Relaxed structures: W2N

Biaxial strain was applied to W2N in the (10-10) plane. Positive strain is tensile. The atoms and the rest of the lattice relaxed, so that the only stress is the imposed one.

W2N (P63/mmc), relaxed in BEEF-vdW (VASP):
{"group": "P6_3/mmc", "cell": {"a": 2.872, "c": 10.385}, "sites": [["N", "2c", "1/3", "2/3", 0.25], ["W", "4f", "1/3", "2/3", 0.6113]]}

W2N (P63/mmc), relaxed in r2SCAN+SOC (our DFT code):
{"group": "P6_3/mmc", "cell": {"a": 2.851, "c": 10.321}, "sites": [["N", "2c", "1/3", "2/3", 0.25], ["W", "4f", "1/3", "2/3", 0.6117]]}

W2N (P63/mmc), +1.5% biaxial strain in the (10-10) plane, relaxed in r2SCAN (our DFT code):
{"group": "Cmcm", "cell": {"a": 2.894, "b": 4.871, "c": 10.478}, "sites": [["N", "4c", 0, 0.3378, 0.75], ["W", "8f", 0, 0.3269, 0.112]]}

W2N (P63/mmc), +1.5% biaxial strain in the (10-10) plane, relaxed in PBEsol (our DFT code):
{"group": "Cmcm", "cell": {"a": 2.887, "b": 4.856, "c": 10.409}, "sites": [["N", "4c", 0, 0.3379, 0.75], ["W", "8f", 0, 0.3267, 0.1121]]}

W2N (P63/mmc), +1.5% biaxial strain in the (10-10) plane, relaxed in LDA (VASP):
{"group": "Cmcm", "cell": {"a": 2.875, "b": 4.831, "c": 10.347}, "sites": [["N", "4c", 0, 0.3394, 0.75], ["W", "8f", 0, 0.3249, 0.1119]]}

W2N (P63/mmc), +1.5% biaxial strain in the (10-10) plane, relaxed in r2SCAN+SOC (our DFT code):
{"group": "Cmcm", "cell": {"a": 2.894, "b": 4.873, "c": 10.476}, "sites": [["N", "4c", 0, 0.3368, 0.75], ["W", "8f", 0, 0.3281, 0.1119]]}

W2N (P63/mmc), +1.5% biaxial strain in the (10-10) plane, relaxed in HSE06 (our DFT code):
{"group": "Cmcm", "cell": {"a": 2.883, "b": 4.857, "c": 10.444}, "sites": [["N", "4c", 0, 0.3359, 0.75], ["W", "8f", 0, 0.3286, 0.1126]]}

W2N (P63/mmc), +3% biaxial strain in the (10-10) plane, relaxed in r2SCAN (our DFT code):
{"group": "Cmcm", "cell": {"a": 2.937, "b": 4.794, "c": 10.633}, "sites": [["N", "4c", 0, 0.3427, 0.75], ["W", "8f", 0, 0.3191, 0.1122]]}

W2N (P63/mmc), +3% biaxial strain in the (10-10) plane, relaxed in PBEsol (our DFT code):
{"group": "Cmcm", "cell": {"a": 2.929, "b": 4.788, "c": 10.563}, "sites": [["N", "4c", 0, 0.34, 0.75], ["W", "8f", 0, 0.3221, 0.1124]]}

W2N (P63/mmc), +3% biaxial strain in the (10-10) plane, relaxed in LDA (VASP):
{"group": "Cmcm", "cell": {"a": 2.918, "b": 4.759, "c": 10.5}, "sites": [["N", "4c", 0, 0.3414, 0.75], ["W", "8f", 0, 0.3202, 0.1121]]}

W2N (P63/mmc), +3% biaxial strain in the (10-10) plane, relaxed in r2SCAN+SOC (our DFT code):
{"group": "Cmcm", "cell": {"a": 2.936, "b": 4.799, "c": 10.631}, "sites": [["N", "4c", 0, 0.3408, 0.75], ["W", "8f", 0, 0.3214, 0.1122]]}

W2N (P63/mmc), +3% biaxial strain in the (10-10) plane, relaxed in HSE06 (our DFT code):
{"group": "Cmcm", "cell": {"a": 2.925, "b": 4.778, "c": 10.599}, "sites": [["N", "4c", 0, 0.341, 0.75], ["W", "8f", 0, 0.319, 0.1129]]}

W2N (P63/mmc), +4.5% biaxial strain in the (10-10) plane, relaxed in r2SCAN (our DFT code):
{"group": "Cmcm", "cell": {"a": 2.98, "b": 4.722, "c": 10.788}, "sites": [["N", "4c", 0, 0.3446, 0.75], ["W", "8f", 0, 0.3147, 0.1124]]}

W2N (P63/mmc), +4.5% biaxial strain in the (10-10) plane, relaxed in PBEsol (our DFT code):
{"group": "Cmcm", "cell": {"a": 2.972, "b": 4.715, "c": 10.717}, "sites": [["N", "4c", 0, 0.3416, 0.75], ["W", "8f", 0, 0.3178, 0.1126]]}

W2N (P63/mmc), +4.5% biaxial strain in the (10-10) plane, relaxed in LDA (VASP):
{"group": "Cmcm", "cell": {"a": 2.96, "b": 4.685, "c": 10.653}, "sites": [["N", "4c", 0, 0.3435, 0.75], ["W", "8f", 0, 0.3152, 0.1124]]}

W2N (P63/mmc), +4.5% biaxial strain in the (10-10) plane, relaxed in BEEF-vdW (VASP):
{"group": "Cmcm", "cell": {"a": 3.001, "b": 4.766, "c": 10.852}, "sites": [["N", "4c", 0, 0.3422, 0.75], ["W", "8f", 0, 0.318, 0.112]]}

W2N (P63/mmc), +4.5% biaxial strain in the (10-10) plane, relaxed in r2SCAN+SOC (our DFT code):
{"group": "Cmcm", "cell": {"a": 2.979, "b": 4.728, "c": 10.786}, "sites": [["N", "4c", 0, 0.3433, 0.75], ["W", "8f", 0, 0.3166, 0.1124]]}

W2N (P63/mmc), +4.5% biaxial strain in the (10-10) plane, relaxed in HSE06 (our DFT code):
{"group": "Cmcm", "cell": {"a": 2.968, "b": 4.701, "c": 10.753}, "sites": [["N", "4c", 0, 0.3443, 0.75], ["W", "8f", 0, 0.3128, 0.113]]}

W2N (P63/mmc), +4.5% biaxial strain in the (10-10) plane, other dimensions held, relaxed in r2SCAN (our DFT code):
{"group": "Cmcm", "cell": {"a": 2.98, "b": 4.939, "c": 10.788}, "sites": [["N", "4c", 0, 0.337, 0.75], ["W", "8f", 0, 0.328, 0.1129]]}

W2N (P63/mmc), +4.5% biaxial strain in the (10-10) plane, other dimensions held, relaxed in PBEsol (our DFT code):
{"group": "Cmcm", "cell": {"a": 2.972, "b": 4.926, "c": 10.717}, "sites": [["N", "4c", 0, 0.3362, 0.75], ["W", "8f", 0, 0.3285, 0.1131]]}

W2N (P63/mmc), +4.5% biaxial strain in the (10-10) plane, other dimensions held, relaxed in LDA (VASP):
{"group": "Cmcm", "cell": {"a": 2.96, "b": 4.907, "c": 10.653}, "sites": [["N", "4c", 0, 0.3372, 0.75], ["W", "8f", 0, 0.3272, 0.113]]}

W2N (P63/mmc), +4.5% biaxial strain in the (10-10) plane, other dimensions held, relaxed in r2SCAN+SOC (our DFT code):
{"group": "Cmcm", "cell": {"a": 2.979, "b": 4.938, "c": 10.786}, "sites": [["N", "4c", 0, 0.3367, 0.75], ["W", "8f", 0, 0.3284, 0.1129]]}

W2N (P63/mmc), +4.5% biaxial strain in the (10-10) plane, other dimensions held, relaxed in HSE06 (our DFT code):
{"group": "Cmcm", "cell": {"a": 2.968, "b": 4.919, "c": 10.753}, "sites": [["N", "4c", 0, 0.3358, 0.75], ["W", "8f", 0, 0.3279, 0.1136]]}
